Relaxed point defects in YSi (Cmcm)

Each is one defect in a periodic cell, named by the atoms that it adds and removes. Nearby atoms may have rearranged, and its site needn't be the most stable one. Unless it was free, the lattice is the bulk crystal's, which may come from another functional.

One interstitial F atom (FSi32Y32), relaxed in r2SCAN with the lattice free:
65
Lattice="8.5609 0 7.684 0 -10.6115 -7.684 17.1217 -21.2231 -15.368" pbc="T T T"
Y 14.982 -28.039 -20.178
Si 17.126 -27.352 -18.258
Si 23.541 -31.051 -16.343
Y 19.269 -28.038 -16.346
Si 17.123 -25.753 -16.336
Y 12.842 -22.715 -16.338
Y 17.123 -22.736 -16.336
Si 21.403 -27.348 -14.415
Y 19.249 -25.06 -14.404
Si 14.979 -22.034 -14.417
Si 21.403 -25.726 -12.494
Y 17.112 -22.747 -12.494
Y 21.403 -22.745 -12.494
Si 19.193 -20.542 -12.494
Si 10.707 -20.442 -12.494
Si 14.978 -20.442 -12.494
Y 6.42 -17.448 -12.494
Y 10.702 -17.427 -12.494
Y 23.557 -25.06 -10.584
Si 19.252 -22.069 -10.564
Y 12.842 -19.745 -10.586
Y 17.119 -19.747 -10.575
Si 8.559 -16.741 -10.574
Si 12.842 -16.736 -10.573
Si 19.265 -20.439 -8.658
Si 8.562 -15.142 -8.652
Si 12.842 -15.092 -8.689
Y 4.281 -12.103 -8.65
Y 8.562 -12.124 -8.652
Si 14.98 -20.439 -8.646
Y 10.708 -17.426 -8.642
Y 14.977 -17.426 -8.642
Si 12.842 -16.586 -6.842
Y 17.126 -19.747 -6.729
Y 21.403 -19.745 -6.718
Si 17.12 -16.741 -6.731
Y 10.692 -14.429 -6.736
Y 14.992 -14.429 -6.736
Si 6.432 -11.457 -6.74
Si 10.706 -11.423 -6.733
Si 12.842 -15.109 -4.81
Si 17.114 -15.143 -4.81
Y 8.573 -12.135 -4.81
Y 12.842 -12.124 -4.81
Si 6.492 -9.93 -4.81
F 4.281 -7.828 -4.81
Y 2.143 -6.836 -4.81
Y 14.992 -14.429 -2.884
Y 19.249 -14.448 -2.9
Si 10.706 -11.423 -2.887
Si 14.979 -11.423 -2.887
Y 4.281 -9.151 -2.926
Y 8.565 -9.136 -2.891
Si 4.281 -5.975 -2.778
Si 10.704 -9.828 -0.962
Y 6.416 -6.815 -0.978
Si 4.281 -4.481 -0.932
Si 2.131 -0.846 0.944
Y 12.842 -9.151 0.99
Y 8.558 -9.136 0.955
Si 8.565 -6.129 0.953
Y 6.436 -3.837 0.964
Si 8.57 -4.531 2.874
Y 10.693 -3.817 4.8
Si 6.432 -0.846 4.804
